Relaxed structures from a DFT study of SiMe4 adsorbed on a free monolayer of MoS2

They can include metastable forms and reference structures, such as a clean host or a free molecule. Learned potentials proposed many of the starting structures, and made any amorphous part.

A slab (C4H12Mo16S32Si), relaxed in r2SCAN+rVV10 with the first atom held:
65
Lattice="12.6927 0 0 -6.3464 10.9922 0 0 0 24" pbc="T T F"
S 1.587 0.916 5
S 4.76 0.916 5
S 7.933 0.916 5.001
S 11.106 0.916 5
S 0 3.664 5
S 3.173 3.664 5
S 6.347 3.664 5.001
S 9.52 3.664 5.001
S -1.586 6.412 5.001
S 1.587 6.412 5.002
S 4.759 6.412 5
S 7.933 6.412 5
S -3.173 9.16 5
S 0 9.159 5
S 3.173 9.159 5
S 6.346 9.16 5
Mo 0 1.832 6.555
Mo 3.173 1.832 6.555
Mo 6.346 1.831 6.556
Mo 9.52 1.831 6.557
Mo -1.586 4.58 6.555
Mo 1.587 4.58 6.557
Mo 4.759 4.58 6.555
Mo 7.933 4.58 6.557
Mo -3.173 7.328 6.555
Mo 0 7.328 6.557
Mo 3.173 7.328 6.557
Mo 6.346 7.328 6.555
Mo -4.76 10.076 6.556
Mo -1.586 10.076 6.555
Mo 1.587 10.075 6.555
Mo 4.76 10.076 6.555
S 1.587 0.916 8.111
S 4.758 0.914 8.111
S 7.933 0.913 8.11
S 11.108 0.915 8.111
S 0 3.663 8.112
S 3.174 3.663 8.112
S 6.344 3.665 8.11
S 9.522 3.665 8.11
S -1.587 6.412 8.112
S 1.587 6.412 8.112
S 4.76 6.412 8.112
S 7.933 6.414 8.111
S -3.173 9.16 8.111
S 0 9.16 8.112
S 3.173 9.16 8.112
S 6.347 9.16 8.111
H 9.465 1.84 10.531
H 6.357 1.85 10.491
H 7.938 4.532 10.52
C 9.42 1.837 11.623
C 6.362 1.868 11.584
C 7.919 4.501 11.612
H 6.311 0.832 11.928
H 9.431 0.794 11.948
H 5.448 2.372 11.907
H 7.035 5.055 11.941
H 10.335 2.31 11.989
H 8.801 5.038 11.97
Si 7.892 2.733 12.232
C 7.866 2.727 14.104
H 7.851 1.707 14.497
H 6.983 3.242 14.49
H 8.746 3.226 14.516

A slab (C4H12Mo16S32Si), relaxed in r2SCAN+rVV10 with the first atom held:
65
Lattice="12.6927 0 0 -6.3464 10.9922 0 0 0 24" pbc="T T F"
S 1.587 0.916 5
S 4.759 0.916 4.997
S 7.933 0.914 4.996
S 11.107 0.916 4.996
S 0.001 3.664 4.999
S 3.173 3.663 4.999
S 6.345 3.663 4.996
S 9.521 3.663 4.995
S -1.586 6.411 4.998
S 1.587 6.411 5
S 4.759 6.411 4.998
S 7.933 6.412 4.995
S -3.174 9.16 4.998
S 0 9.159 4.998
S 3.173 9.159 4.998
S 6.347 9.16 4.997
Mo 7.933 4.578 6.549
Mo -0.001 1.832 6.554
Mo 3.174 1.832 6.554
Mo 6.347 1.831 6.551
Mo 9.519 1.831 6.551
Mo -1.587 4.579 6.553
Mo 1.587 4.579 6.555
Mo 4.76 4.579 6.554
Mo -3.174 7.327 6.552
Mo 0 7.328 6.555
Mo 3.174 7.328 6.555
Mo 6.347 7.326 6.552
Mo -4.76 10.076 6.555
Mo -1.586 10.076 6.552
Mo 1.587 10.075 6.553
Mo 4.759 10.076 6.552
S 1.586 0.917 8.108
S 4.762 0.916 8.108
S 7.933 0.916 8.107
S 11.103 0.916 8.108
S -0.001 3.663 8.11
S 3.174 3.663 8.111
S 6.348 3.663 8.107
S 9.518 3.663 8.107
S -1.588 6.411 8.11
S 1.587 6.412 8.11
S 4.761 6.411 8.11
S 7.933 6.407 8.105
S -3.17 9.159 8.106
S 0 9.161 8.11
S 3.173 9.161 8.11
S 6.343 9.158 8.106
H 7.925 8.253 10.445
H -6.327 10.957 10.583
H -3.253 10.97 10.599
C 7.911 8.219 11.536
C -3.267 10.873 11.687
C 6.369 10.858 11.672
H 7.025 7.651 11.835
H -3.901 7.656 11.857
H 5.454 10.33 11.955
H -2.35 10.355 11.982
H -0.031 0.873 12.092
H 3.117 0.889 12.107
Si -4.794 9.948 12.257
C -4.804 9.84 14.126
H -3.923 9.311 14.497
H 7.007 9.306 14.487
H -4.809 10.833 14.582

A slab (C4H12Mo16S32Si), relaxed in r2SCAN+rVV10 with the first atom held:
65
Lattice="12.6927 0 0 -6.3464 10.9922 0 0 0 24" pbc="T T F"
S 1.587 0.916 5
S 4.76 0.915 5
S 7.932 0.914 5
S 11.106 0.915 5
S 0 3.664 5
S 3.172 3.664 5
S 6.346 3.663 4.999
S 9.519 3.663 4.998
S -1.585 6.412 5
S 1.586 6.411 5.003
S 4.758 6.412 5
S 7.933 6.411 4.998
S -3.173 9.16 5
S 0 9.159 5.002
S 3.173 9.159 5.002
S 6.345 9.16 5
Mo -0.001 1.832 6.555
Mo 3.174 1.832 6.555
Mo 6.346 1.831 6.555
Mo 9.519 1.832 6.554
Mo -1.587 4.579 6.554
Mo 1.586 4.579 6.557
Mo 4.76 4.58 6.554
Mo 7.933 4.579 6.554
Mo -3.173 7.327 6.554
Mo 0 7.327 6.557
Mo 3.173 7.327 6.557
Mo 6.346 7.327 6.554
Mo -4.76 10.074 6.555
Mo -1.587 10.075 6.557
Mo 1.586 10.076 6.557
Mo 4.76 10.076 6.557
S 1.586 0.915 8.107
S 4.761 0.917 8.112
S 7.933 0.917 8.111
S 11.103 0.917 8.11
S -0.003 3.664 8.111
S 3.175 3.664 8.111
S 6.347 3.664 8.11
S 9.519 3.663 8.11
S -1.588 6.411 8.111
S 1.586 6.411 8.113
S 4.761 6.411 8.111
S 7.933 6.411 8.109
S -3.174 9.156 8.11
S -0.001 9.16 8.113
S 3.174 9.16 8.113
S 6.347 9.157 8.11
H 12.672 0.017 10.531
H 1.606 2.672 10.584
H -3.253 10.947 10.578
C 12.677 0.024 11.624
C 1.584 2.632 11.676
C -3.303 10.935 11.67
H 3.964 0.398 12.045
H 11.771 0.539 11.953
H 0.71 3.197 12.008
H 2.475 3.151 12.04
H -3.312 9.889 11.987
H 6.264 9.977 11.958
Si 1.527 0.859 12.281
C 1.496 0.838 14.153
H 0.62 1.364 14.541
H -4.884 10.807 14.537
H 2.383 1.319 14.571
